Relaxed structures from a DFT study of a Si dangling bond (backed by two O and one Si) near the interface of SiO2 on Si(111)

They can include metastable forms and reference structures, such as a clean host or a free molecule. Learned potentials proposed many of the starting structures, and made any amorphous part.

A periodic cell (H11O170Si364, net moment 1 μB), relaxed in HSE06:
545
Lattice="11.5491 13.3358 0 -11.5491 13.3358 0 -0.2515 0.7446 30.4363" pbc="T T T"
Si -2.006 3.618 0.561
Si -2.007 16.955 0.562
Si -0.108 0.281 0.701
Si 0.025 6.901 0.735
Si 3.752 6.931 0.735
Si -5.949 10.336 0.696
Si -1.966 10.26 0.68
Si 1.848 10.279 0.736
Si 5.599 10.334 0.694
Si -3.943 13.544 0.659
Si 7.606 13.543 0.659
Si -0.107 13.618 0.702
Si 0.024 20.237 0.738
Si 3.754 20.267 0.74
Si -1.966 23.596 0.68
Si 1.848 23.614 0.736
Si 1.956 3.454 0.754
Si -7.772 13.73 0.797
Si 3.777 13.73 0.797
Si 1.956 16.791 0.755
Si -5.875 16.935 0.837
Si 5.675 16.935 0.838
Si -3.933 6.855 0.857
Si -3.933 20.191 0.857
Si -0.089 2.506 1.447
Si -3.962 9.171 1.357
Si 7.587 9.17 1.357
Si -9.699 12.522 1.449
Si 1.85 12.523 1.449
Si -3.9 15.802 1.408
Si -0.089 15.843 1.448
Si 7.649 15.801 1.407
Si 1.896 5.722 1.488
Si -1.938 5.803 1.485
Si -0.059 9.138 1.496
Si -7.798 9.153 1.526
Si 3.75 9.152 1.524
Si -5.876 12.525 1.512
Si -2.008 12.475 1.477
Si 5.672 12.524 1.51
Si 9.541 12.474 1.477
Si -1.939 19.139 1.487
Si 1.895 19.058 1.489
Si -0.06 22.474 1.497
Si -5.889 19.155 1.586
Si 5.661 19.155 1.589
Si -7.728 15.84 1.766
Si 3.821 15.84 1.766
Si -0.079 2.493 3.824
Si -1.965 5.801 3.84
Si -0.075 9.141 3.844
Si -3.935 9.159 3.757
Si 7.614 9.159 3.757
Si -9.704 12.499 3.82
Si -2.004 12.481 3.832
Si 1.846 12.499 3.82
Si 9.545 12.481 3.832
Si -3.904 15.808 3.794
Si -0.079 15.83 3.824
Si 7.645 15.808 3.794
Si -1.965 19.137 3.842
Si -0.075 22.477 3.846
Si 1.871 5.776 3.851
Si -7.777 9.151 3.87
Si 3.772 9.151 3.868
Si -5.86 12.498 3.864
Si 5.689 12.497 3.863
Si 1.87 19.112 3.852
Si -5.867 19.158 3.916
Si 5.683 19.158 3.918
Si -7.759 15.824 4.053
Si 3.79 15.824 4.053
Si -3.908 4.698 4.602
Si -0.059 4.696 4.649
Si -2.015 8.04 4.595
Si 1.849 8.015 4.614
Si -5.837 8.06 4.635
Si 5.712 8.06 4.635
Si -7.789 11.383 4.636
Si -3.929 11.364 4.605
Si -0.074 11.374 4.61
Si 3.761 11.382 4.636
Si 7.62 11.364 4.605
Si -1.993 14.705 4.615
Si 9.556 14.704 4.615
Si -3.909 18.034 4.602
Si -2.016 21.377 4.596
Si 1.85 21.352 4.615
Si -0.074 24.71 4.611
Si 3.777 4.722 4.73
Si -9.725 14.7 4.666
Si -5.805 14.702 4.678
Si 1.824 14.7 4.666
Si 5.744 14.702 4.677
Si -0.059 18.032 4.65
Si 3.777 18.058 4.731
Si -3.911 4.707 6.96
Si -0.065 4.703 6.997
Si -2.007 8.04 6.966
Si 1.852 8.027 6.967
Si -5.838 8.054 6.989
Si 5.711 8.054 6.989
Si -7.783 11.378 6.994
Si -3.921 11.363 6.967
Si -0.079 11.373 6.967
Si 3.767 11.377 6.995
Si 7.628 11.362 6.967
Si -9.718 14.697 7.02
Si -5.823 14.698 7.02
Si -1.997 14.705 6.976
Si 1.831 14.696 7.02
Si 5.727 14.697 7.019
Si 9.552 14.704 6.975
Si -3.911 18.043 6.961
Si -0.065 18.039 6.998
Si -2.007 21.376 6.967
Si 1.852 21.363 6.968
Si -0.079 24.708 6.968
Si 3.779 4.715 7.054
Si 3.779 18.05 7.055
Si -0.093 0.246 7.789
Si -1.996 3.594 7.753
Si 1.848 3.59 7.792
Si -3.923 6.927 7.771
Si -0.073 6.933 7.758
Si 3.782 6.945 7.778
Si 1.837 10.25 7.75
Si -5.848 10.274 7.772
Si -1.996 10.26 7.764
Si 5.702 10.273 7.774
Si -7.77 13.6 7.787
Si -3.906 13.576 7.774
Si -0.093 13.582 7.789
Si 3.779 13.6 7.787
Si 7.643 13.576 7.774
Si -5.824 16.932 7.765
Si -1.997 16.93 7.754
Si 1.849 16.925 7.792
Si 5.726 16.931 7.764
Si -3.924 20.263 7.771
Si -0.073 20.269 7.758
Si 3.782 20.28 7.778
Si -1.996 23.596 7.765
Si 1.837 23.586 7.751
Si -1.997 3.6 10.101
Si 1.851 3.594 10.136
Si -3.925 6.932 10.135
Si -0.062 6.935 10.117
Si 3.782 6.933 10.123
Si 1.829 10.243 10.103
Si -5.847 10.272 10.127
Si -1.994 10.265 10.13
Si 5.703 10.27 10.13
Si -3.917 13.577 10.123
Si -0.098 13.581 10.145
Si 7.632 13.577 10.123
Si 11.451 13.581 10.145
Si -5.817 16.931 10.107
Si -1.997 16.936 10.101
Si 1.851 16.929 10.136
Si 5.732 16.931 10.107
Si -3.925 20.268 10.136
Si -0.062 20.271 10.117
Si 3.782 20.269 10.122
Si -1.995 23.601 10.131
Si 1.829 23.579 10.104
Si -7.772 13.601 10.152
Si 3.777 13.6 10.152
Si -0.088 2.482 10.886
Si -1.984 5.827 10.883
Si 1.864 5.818 10.912
Si -0.087 9.141 10.944
Si -7.782 9.158 10.877
Si -3.917 9.164 10.911
Si 3.767 9.157 10.879
Si -9.71 12.459 10.884
Si -5.841 12.485 10.933
Si 1.839 12.459 10.883
Si 5.708 12.485 10.934
Si -3.901 15.8 10.886
Si -0.088 15.818 10.886
Si 3.803 15.85 10.889
Si 7.648 15.8 10.886
Si -7.747 15.85 10.889
Si -5.855 19.142 10.91
Si 5.695 19.142 10.909
Si -1.984 19.163 10.884
Si 1.864 19.153 10.911
Si -3.915 22.499 10.916
Si -0.087 22.477 10.944
Si -2.02 12.476 10.961
Si 9.529 12.476 10.962
Si -0.083 2.486 13.226
Si -1.968 5.832 13.229
Si 3.759 9.154 13.216
Si -9.72 12.444 13.227
Si 1.829 12.443 13.226
Si -3.887 15.797 13.232
Si -0.083 15.821 13.226
Si 7.662 15.796 13.232
Si -7.732 15.878 13.235
Si 3.818 15.878 13.234
Si -1.967 19.168 13.23
Si 3.76 22.49 13.214
Si 1.876 5.817 13.272
Si -0.102 9.132 13.32
Si -3.914 9.169 13.269
Si -5.845 12.488 13.297
Si -2.046 12.485 13.333
Si 5.704 12.487 13.299
Si 9.503 12.485 13.334
Si -5.862 19.131 13.269
Si 5.687 19.131 13.267
Si 1.876 19.152 13.27
Si -3.912 22.502 13.276
Si -0.102 22.468 13.32
Si -9.662 14.708 13.836
Si 1.887 14.707 13.834
Si -3.884 4.695 13.928
Si -5.855 8.044 13.939
Si 5.693 8.044 13.944
Si -3.885 18.031 13.929
Si -0.054 4.703 14.019
Si -7.782 11.358 14.02
Si 3.766 11.358 14.022
Si -5.831 14.74 14.021
Si 5.718 14.739 14.022
Si -0.054 18.038 14.018
Si 1.866 21.371 14.047
Si -2.041 8.015 14.123
Si 1.864 8.035 14.051
Si -0.119 11.371 14.065
Si -1.976 14.722 14.111
Si 9.574 14.723 14.112
Si -2.038 21.349 14.129
Si -0.119 24.707 14.066
Si -3.961 11.355 14.18
Si 7.589 11.355 14.182
Si -7.779 18.065 14.181
Si 3.77 18.064 14.18
Si -9.622 14.686 16.118
Si 1.927 14.683 16.115
Si -3.859 17.995 16.241
Si 7.691 17.996 16.241
Si -5.86 8.043 16.253
Si 5.687 8.041 16.259
Si -0.019 4.708 16.364
Si 1.88 8.039 16.404
Si -7.815 11.345 16.365
Si 3.734 11.345 16.367
Si -0.179 11.364 16.422
Si -5.834 14.749 16.363
Si 5.716 14.75 16.365
Si -0.02 18.048 16.364
Si 1.877 21.374 16.399
Si -0.179 24.7 16.423
Si -2.08 7.95 16.515
Si -1.945 14.745 16.502
Si 9.604 14.745 16.503
Si -2.075 21.284 16.524
Si -4.006 11.333 16.598
Si 7.542 11.333 16.6
Si -7.779 18.073 16.626
Si 3.771 18.072 16.624
Si -7.752 13.586 17.022
Si 3.798 13.586 17.022
Si -4.102 6.793 17.145
Si -0.041 6.925 17.148
Si 1.762 10.278 17.093
Si -11.478 13.626 17.057
Si 0.07 13.626 17.056
Si 1.817 16.788 17.144
Si -4.101 20.127 17.148
Si 1.764 23.612 17.09
Si 1.817 3.454 17.151
Si -1.933 3.682 17.229
Si -3.938 13.643 17.165
Si 7.612 13.643 17.167
Si -5.749 16.982 17.151
Si -1.933 17.017 17.229
Si 5.801 16.982 17.153
Si -0.04 20.263 17.164
Si 3.85 7.054 17.307
Si -5.993 10.156 17.265
Si -2.065 10.167 17.3
Si 5.555 10.156 17.267
Si 3.852 20.391 17.299
Si -2.065 23.504 17.303
H -7.807 13.62 18.501
H 3.74 13.622 18.501
O -11 13.797 18.635
O 0.55 13.797 18.633
O 1.528 2.996 18.726
O -4.637 6.475 18.697
O 1.646 10.31 18.724
O 1.528 16.332 18.721
O -4.638 19.805 18.699
O 1.649 23.642 18.721
O -4.119 13.858 18.79
O 7.436 13.86 18.791
O -5.409 17.218 18.757
O 6.146 17.223 18.758
O -1.815 3.92 18.866
O 4.142 7.45 18.906
O -6.301 9.851 18.877
O 5.248 9.853 18.881
O -2.013 9.96 18.947
O -1.817 17.251 18.866
O 4.14 20.785 18.9
O -2.014 23.298 18.95
Si 0.196 6.825 19.494
Si -10.346 14.969 19.542
Si 1.202 14.971 19.539
Si 0.174 20.159 19.494
Si -4.985 18.513 19.643
Si 6.568 18.519 19.642
Si -7.004 8.731 19.846
Si 4.545 8.733 19.849
H 1.217 19.178 19.868
O -1.285 19.609 20.036
O -1.259 6.269 20.058
O 0.606 8.294 20.114
Si 1.623 9.572 20.15
O -3.568 11.682 20.103
O 7.979 11.683 20.106
O 0.613 21.619 20.102
Si 1.621 22.897 20.143
Si -2.015 4.825 20.205
Si -3.519 13.288 20.159
Si 8.032 13.289 20.161
Si -2.023 18.162 20.201
O -2.008 13.8 20.343
O -9.003 14.433 20.261
O 2.545 14.436 20.259
O -3.607 4.929 20.449
Si -2.644 10.387 20.372
O 9.543 13.798 20.351
Si -2.647 23.723 20.374
O 3.149 9.2 20.516
O -3.614 18.251 20.451
O 3.149 22.532 20.513
O 0.136 1.902 20.718
O 0.134 15.242 20.713
O -6.23 18.712 20.671
O 5.324 18.715 20.671
O -6.009 8.497 21.125
O 5.537 8.498 21.13
O -3.557 9.247 21.051
O -3.56 22.583 21.052
O 1.128 10.657 21.226
O 1.122 23.98 21.221
O -1.484 10.719 21.421
O -4.349 13.818 21.4
O 7.199 13.822 21.401
Si -0.906 14.234 21.431
Si 10.649 14.228 21.436
O -1.489 24.053 21.426
O -1.419 4.147 21.522
O -6.783 14.724 21.549
O 4.765 14.727 21.548
O -1.414 17.496 21.519
Si -8.38 14.798 21.697
Si 3.168 14.802 21.694
O -0.153 12.904 21.936
O -0.147 26.232 21.936
Si -4.83 9.156 22.045
Si 6.717 9.158 22.048
Si -0.113 11.294 22.018
Si -0.112 24.621 22.017
O -8.831 16.292 22.136
O 2.717 16.298 22.13
Si -6.352 18.842 22.279
Si 5.197 18.844 22.28
Si -5.518 14.213 22.396
Si 6.029 14.216 22.395
O 1.4 6.775 22.556
O -5.237 10.614 22.614
O 6.31 10.616 22.615
O -1.524 15.119 22.644
O 1.402 20.168 22.59
O -4.905 6.084 22.681
O 10.035 15.111 22.654
O -4.907 19.423 22.679
O 3.948 6.435 22.763
O -8.903 13.773 22.843
O 2.644 13.779 22.841
O 3.95 19.776 22.763
Si -1.113 3.341 22.871
H 0.595 7.152 22.909
Si -1.115 16.683 22.866
H 0.623 20.581 22.962
O -6.422 17.435 23.069
O 5.123 17.438 23.071
O 0.428 3.445 23.246
O 0.425 16.775 23.242
O -5.963 12.969 23.291
O 5.585 12.972 23.29
O -4.43 8.393 23.437
O -4.954 15.334 23.393
O 6.593 15.338 23.391
O -4.432 21.731 23.44
Si 1.99 3.385 23.524
O 0.009 10.842 23.549
Si 1.988 16.727 23.517
O 0.014 24.167 23.547
Si 2.554 6.328 23.602
Si 2.56 19.68 23.612
Si -5.507 11.56 23.89
Si 6.04 11.563 23.889
Si -4.514 6.886 24.01
Si -4.516 20.223 24.009
O -1.858 4.006 24.124
O 2.461 4.799 24.079
Si -5.557 16.608 24.149
Si 5.99 16.611 24.15
O -1.858 17.346 24.121
O 2.449 18.145 24.065
Si -9.281 14.034 24.403
Si 2.268 14.043 24.402
O -3.119 6.319 24.633
O 2.346 15.633 24.649
O -3.121 19.656 24.633
O -10.796 13.587 24.673
O 0.751 13.603 24.674
O -9.21 15.623 24.655
O -6.73 11.048 24.802
O 4.815 11.052 24.801
O -4.325 17.392 24.806
O 7.223 17.394 24.806
O -4.219 11.749 24.866
O 7.328 11.75 24.866
H -1.692 13.109 24.89
H 9.858 13.1 24.893
O 2.348 7.148 24.992
Si 0.714 10.585 24.965
O 2.295 10.878 24.954
O 2.373 20.479 25.017
Si 0.719 23.911 24.963
O 2.298 24.208 24.955
Si -2.904 4.755 25.067
Si -2.904 18.091 25.066
O -5.741 19.962 25.058
O 5.81 19.963 25.058
O 0.572 9.026 25.302
O -8.242 13.242 25.349
O 3.305 13.247 25.348
O 0.582 22.35 25.298
O -6.528 16.196 25.369
O 5.021 16.198 25.371
Si -8.004 11.659 25.584
Si 3.542 11.664 25.583
Si -0.436 13.069 25.636
Si -0.435 26.394 25.637
O 0.006 11.554 26.044
O 0.006 24.877 26.043
Si 1.459 7.933 26.088
Si 1.469 21.267 26.099
Si -4.015 11.975 26.459
Si 7.532 11.975 26.459
O -2.454 4.641 26.615
O -2.454 17.978 26.614
Si -5.814 19.609 26.641
Si 5.736 19.611 26.642
O -2.615 11.299 26.911
O 8.932 11.299 26.911
O -4.036 13.539 26.85
O 7.509 13.539 26.85
Si -6.46 16.594 26.933
Si 5.09 16.597 26.935
O 0.335 7.13 26.96
O -0.576 13.97 26.956
O 10.979 13.96 26.956
O -5.754 18.049 27.035
O 5.796 18.051 27.036
O 0.341 20.466 26.967
O -4.509 7.032 27.173
O 2.464 8.577 27.183
O -7.788 11.449 27.176
O 3.759 11.452 27.175
O -4.512 20.366 27.174
O 2.466 21.919 27.196
O 4.363 6.803 27.269
O -5.189 11.255 27.269
O 6.357 11.252 27.268
O 4.366 20.143 27.273
O -7.91 16.658 27.611
O 3.639 16.66 27.612
O -5.627 15.47 27.724
O 5.922 15.472 27.725
O -0.612 3.145 27.804
O -0.922 9.372 27.8
O -3.06 15.743 27.809
O 8.489 15.741 27.808
O -0.613 16.487 27.81
O -0.922 22.707 27.798
Si -2.125 3.702 27.894
O -9.975 15.114 27.938
O 1.573 15.118 27.936
Si -2.126 17.041 27.896
Si 3.754 8.081 28.021
O -6.668 9.233 28.034
O 4.876 9.231 28.026
Si -6.538 10.836 28.008
Si 5.008 10.835 28.004
Si -4.246 14.688 27.965
Si 7.302 14.688 27.965
Si 3.758 21.419 28.029
Si -0.022 1.657 28.051
O -2.08 7.051 28.1
Si -0.643 7.786 28.079
Si -2.239 10.272 28.099
Si -0.023 14.998 28.052
O -2.08 20.386 28.097
Si -0.643 21.122 28.08
Si -2.24 23.607 28.098
Si -3.575 7.629 28.307
O -3.478 9.237 28.262
Si -3.575 20.963 28.305
O -3.478 22.572 28.26
Si -8.854 15.974 28.714
Si 2.694 15.976 28.714
O -2.322 4.419 29.338
O -2.326 17.759 29.339
O -0.452 1.081 29.496
O 0.008 7.615 29.539
O 3.38 7.685 29.529
O -2.075 11.097 29.473
O 5.065 11.346 29.525
O -6.483 11.351 29.527
O -4.238 14.081 29.458
O 7.311 14.08 29.458
O -0.45 14.418 29.497
O 0.004 20.953 29.542
O 3.385 21.018 29.535
O -2.075 24.43 29.472
O 1.993 3.815 29.599
O -8.035 14.915 29.637
O 3.512 14.916 29.636
O 1.993 17.153 29.6
O -4.262 7.225 29.692
H 1.612 10.986 29.681
O -4.259 20.56 29.692
H 1.611 24.32 29.681
H -6.286 17.693 29.794
H 5.264 17.695 29.794
